Relaxed point defects in La3Ga5O12 (Ia-3d)

Each is one defect in a periodic cell, named by the atoms that it adds and removes. Nearby atoms may have rearranged, and its site needn't be the most stable one. Unless it was free, the lattice is the bulk crystal's, which may come from another functional.

F in place of one O atom (FGa20La12O47, charge +1), loosely relaxed in r2SCAN:
80
Lattice="6.3306 6.3306 -6.3306 6.3306 6.3306 6.3306 6.3306 -6.3306 -6.3306" pbc="T T T"
O 12.265 0.646 -10.809
Ga 11.06 0.005 -9.549
Ga 9.509 3.152 -9.495
O 13.961 2.515 -9.107
O 9.901 1.293 -8.852
Ga 12.675 3.146 -7.913
O 8.854 3.576 -7.631
O 8.221 -0.385 -6.958
O 6.97 -4.468 -6.734
O 12.07 1.849 -6.68
O 13.292 4.468 -6.742
Ga 12.613 -0.039 -6.505
Ga 9.517 -1.569 -6.327
La 9.481 1.602 -6.326
La 15.818 4.741 -6.324
Ga 9.509 4.761 -6.34
O 6.964 1.866 -5.936
O 10.838 -0.369 -5.693
O 8.203 5.946 -5.721
O 14.529 6.724 -5.697
O 8.876 -2.751 -5.03
O 15.152 2.75 -5.025
O 10.136 3.572 -5.041
La 6.335 -3.163 -4.754
Ga 6.327 3.168 -4.756
La 12.633 3.27 -4.754
O 6.726 -0.643 -4.471
O 12.265 5.704 -4.466
F 13.178 0.618 -4.375
O 9.109 1.287 -3.811
O 16.203 5.037 -3.825
O 9.899 7.624 -3.802
O 5.028 2.535 -3.567
O 7.631 3.794 -3.573
O 13.955 8.876 -3.562
La 4.778 0.006 -3.185
Ga 7.91 -0.002 -3.182
Ga 9.497 3.16 -3.168
Ga 15.823 3.177 -3.166
La 7.932 6.314 -3.213
Ga 11.08 6.331 -3.157
La 14.244 6.346 -3.166
Ga 9.494 9.487 -3.161
La 11.032 -0.022 -3.149
O 5.045 -2.547 -2.762
O 11.383 2.497 -2.801
O 13.949 3.805 -2.777
O 9.102 -1.286 -2.529
O 2.786 1.299 -2.499
O 9.899 5.028 -2.531
O 5.923 5.665 -1.954
O 6.733 0.644 -1.886
O 12.273 6.964 -1.871
La 6.343 3.146 -1.598
Ga 12.661 3.15 -1.59
La 12.641 9.468 -1.58
O 8.866 2.77 -1.302
O 3.81 3.575 -1.297
O 10.114 9.093 -1.289
O 4.471 -0.382 -0.646
O 10.78 0.39 -0.648
O 8.166 6.713 -0.627
O 12.028 4.454 -0.407
Ga 6.34 0.02 -0.013
Ga 12.645 0.008 0.009
La 3.19 1.6 0.018
Ga 9.489 1.581 -0.003
La 9.502 4.745 -0.007
Ga 12.664 6.323 -0.008
Ga 9.47 7.905 0.005
O 5.711 1.888 0.391
O 6.943 4.504 0.393
O 12.022 10.793 0.388
O 10.78 6.722 0.624
O 10.13 2.769 1.292
Ga 6.332 3.188 1.581
O 9.111 5.031 2.541
O 5.032 3.813 2.773
Ga 8.02 6.247 3.363
O 6.685 5.695 4.456

F in place of one O atom (FGa20La12O47, charge -1), loosely relaxed in r2SCAN:
80
Lattice="6.3306 6.3306 -6.3306 6.3306 6.3306 6.3306 6.3306 -6.3306 -6.3306" pbc="T T T"
O 12.272 0.641 -10.805
Ga 11.049 0.002 -9.562
Ga 9.534 3.157 -9.492
O 13.995 2.53 -9.134
O 9.88 1.289 -8.889
Ga 12.707 3.201 -7.969
O 8.892 3.534 -7.597
O 8.169 -0.383 -6.985
O 11.948 1.921 -6.914
O 13.329 4.482 -6.751
O 6.975 -4.472 -6.726
Ga 12.524 0.02 -6.53
Ga 9.439 -1.595 -6.358
La 9.508 1.576 -6.294
Ga 9.504 4.744 -6.321
La 15.842 4.738 -6.315
Ga 6.327 6.297 -6.294
O 6.979 1.861 -5.913
O 10.743 -0.438 -5.771
O 14.524 6.723 -5.681
O 8.23 5.929 -5.646
O 8.855 -2.778 -5.046
O 15.146 2.758 -5.013
O 10.135 3.573 -5.008
La 6.336 -3.156 -4.771
F 12.416 0.987 -4.822
La 12.61 3.315 -4.776
Ga 6.34 3.142 -4.719
O 6.753 -0.623 -4.466
O 12.256 5.739 -4.446
O 9.146 1.29 -3.772
O 16.186 5.032 -3.813
O 9.903 7.632 -3.787
O 5.044 2.525 -3.552
O 13.954 8.881 -3.563
O 7.641 3.786 -3.539
Ga 7.946 0.001 -3.167
La 7.928 6.329 -3.179
La 4.749 -0.015 -3.144
La 11.155 -0.025 -3.086
Ga 3.155 3.132 -3.146
Ga 9.502 3.161 -3.128
Ga 11.071 6.346 -3.13
La 14.238 6.352 -3.149
O 5.091 -2.52 -2.811
O 11.361 2.542 -2.755
O 13.943 3.805 -2.779
O 9.133 -1.291 -2.533
O 9.884 5.051 -2.502
O 2.941 1.306 -2.4
O 5.908 5.663 -1.964
O 6.76 0.646 -1.867
O 12.264 6.973 -1.856
Ga 12.667 3.148 -1.583
La 6.306 3.155 -1.582
La 12.683 9.505 -1.549
O 8.838 2.794 -1.267
O 3.799 3.588 -1.302
O 10.114 9.092 -1.273
O 4.497 -0.422 -0.601
O 10.767 0.395 -0.628
O 8.121 6.746 -0.616
O 12.019 4.457 -0.396
Ga 6.349 0.032 -0.004
La 3.179 1.575 -0.011
Ga 9.479 1.58 -0.005
Ga 12.643 6.331 0.002
Ga 9.449 7.911 0.02
La 9.446 4.758 0.077
O 5.711 1.897 0.401
O 6.909 4.524 0.385
O 11.977 10.759 0.488
O 10.765 6.725 0.624
O 10.149 2.739 1.277
Ga 6.333 3.208 1.592
O 9.241 4.959 2.552
O 5.036 3.808 2.788
Ga 7.895 6.36 3.133
Ga 3.179 3.169 3.164
O 6.666 5.552 4.651
